Relaxed crystal structures

Mg5(HAsO4)2(AsO4)2·10H2O (P-1), relaxed in HSE06:
{"group": "P-1", "cell": {"a": 6.63, "b": 7.774, "c": 10.54, "alpha": 81.28, "beta": 81.13, "gamma": 84.42}, "sites": [["Mg", "1a", 0, 0, 0], ["Mg", "2i", 0.108, 0.6381, 0.5627], ["Mg", "2i", 0.396, 0.9197, 0.4087], ["H", "2i", 0.0999, 0.3422, 0.7585], ["H", "2i", 0.1031, 0.4631, 0.1357], ["H", "2i", 0.1242, 0.7629, 0.857], ["H", "2i", 0.1871, 0.657, 0.9866], ["H", "2i", 0.2058, 0.1871, 0.2997], ["H", "2i", 0.259, 0.4764, 0.764], ["H", "2i", 0.2668, 0.2052, 0.0597], ["H", "2i", 0.3368, 0.4714, 0.1233], ["H", "2i", 0.3521, 0.0114, 0.1004], ["H", "2i", 0.3736, 0.1312, 0.8049], ["H", "2i", 0.4697, 0.7237, 0.2262], ["As", "2i", 0.0817, 0.0347, 0.6642], ["As", "2i", 0.4039, 0.3697, 0.3705], ["O", "2i", 0.0256, 0.8225, 0.6969], ["O", "2i", 0.0929, 0.1149, 0.8023], ["O", "2i", 0.1036, 0.8509, 0.4135], ["O", "2i", 0.1206, 0.4679, 0.7428], ["O", "2i", 0.1549, 0.7745, 0.9425], ["O", "2i", 0.1771, 0.4371, 0.4473], ["O", "2i", 0.2282, 0.4511, 0.0747], ["O", "2i", 0.2656, 0.085, 0.0444], ["O", "2i", 0.3114, 0.0453, 0.5712], ["O", "2i", 0.3567, 0.1816, 0.3103], ["O", "2i", 0.4154, 0.6853, 0.5332], ["O", "2i", 0.482, 0.8498, 0.2251], ["O", "2i", 0.4872, 0.5065, 0.2395]]}

MgAs2O6 (P-31m), relaxed in HSE06:
{"group": "P-31m", "cell": {"a": 4.757, "c": 4.561}, "sites": [["Mg", "1a", 0, 0, 0], ["As", "2d", "1/3", "2/3", 0.5], ["O", "6k", 0.3637, 0, 0.2798]]}

MgAs2O6 (P42/mnm), relaxed in HSE06:
{"group": "P4_2/mnm", "cell": {"a": 4.424, "c": 8.547}, "sites": [["Mg", "2a", 0, 0, 0], ["As", "4e", 0, 0, 0.3315], ["O", "4f", 0.3188, 0.3188, 0], ["O", "8j", 0.2973, 0.2973, 0.3214]]}

As2O5 (C2/c), relaxed in HSE06:
{"group": "C2/c", "cell": {"a": 12.372, "b": 5.745, "c": 5.262, "beta": 113.33}, "sites": [["As", "8f", 0.1397, 0.3379, 0.3551], ["O", "4e", 0, 0.2068, 0.25], ["O", "8f", 0.1097, 0.4182, 1.0115], ["O", "8f", 0.2972, 0.407, 0.4497]]}

As2O5 (C2/c), relaxed in HSE06:
{"group": "C2/c", "cell": {"a": 6.356, "b": 8.296, "c": 6.641, "beta": 113.26}, "sites": [["As", "4b", 0, 0.5, 0], ["As", "4e", 0, 0.1851, 0.25], ["O", "4e", 0, 0.5756, 0.25], ["O", "8f", 0.2002, 0.0682, 0.4333], ["O", "8f", 0.115, 0.3026, 0.1127]]}

As2O5 (Pnna), relaxed in HSE06:
{"group": "Pnna", "cell": {"a": 12.403, "b": 10.123, "c": 6.172}, "sites": [["As", "4a", 0, 0, 0], ["As", "4c", 0.25, 0, 0.076], ["As", "4d", 0.124, 0.25, 0.25], ["As", "4d", 0.5563, 0.25, 0.25], ["O", "8e", 0.0261, 0.1249, 0.2047], ["O", "8e", 0.028, 0.6226, 0.2945], ["O", "8e", 0.1385, 0.2145, 0.5427], ["O", "8e", 0.1421, 0.5091, 0.5912], ["O", "8e", 0.2383, 0.133, 0.2348]]}

As2O5 (Pnma), relaxed in HSE06:
{"group": "Pnma", "cell": {"a": 6.797, "b": 6.191, "c": 7.659}, "sites": [["As", "4c", 0.1256, 0.25, 0.2464], ["As", "4c", 0.8683, 0.25, 0.8915], ["O", "4c", 0.6666, 0.25, 0.0169], ["O", "4c", 0.0787, 0.25, 1.009], ["O", "8d", 0.1269, 0.5466, 0.2528], ["O", "4c", 0.3764, 0.25, 0.1891]]}

As2O5 (P21/c), relaxed in HSE06:
{"group": "P2_1/n", "cell": {"a": 7.674, "b": 6.779, "c": 6.16, "beta": 90.67}, "sites": [["As", "4e", 0.2458, 0.1265, 0.2571], ["As", "4e", 0.8927, 0.8696, 0.2499], ["O", "4e", 0.0175, 0.6672, 0.2398], ["O", "4e", 0.0087, 0.0806, 0.2752], ["O", "4e", 0.245, 0.096, 0.9608], ["O", "4e", 0.2548, 0.1542, 0.5529], ["O", "4e", 0.1927, 0.3764, 0.2122]]}
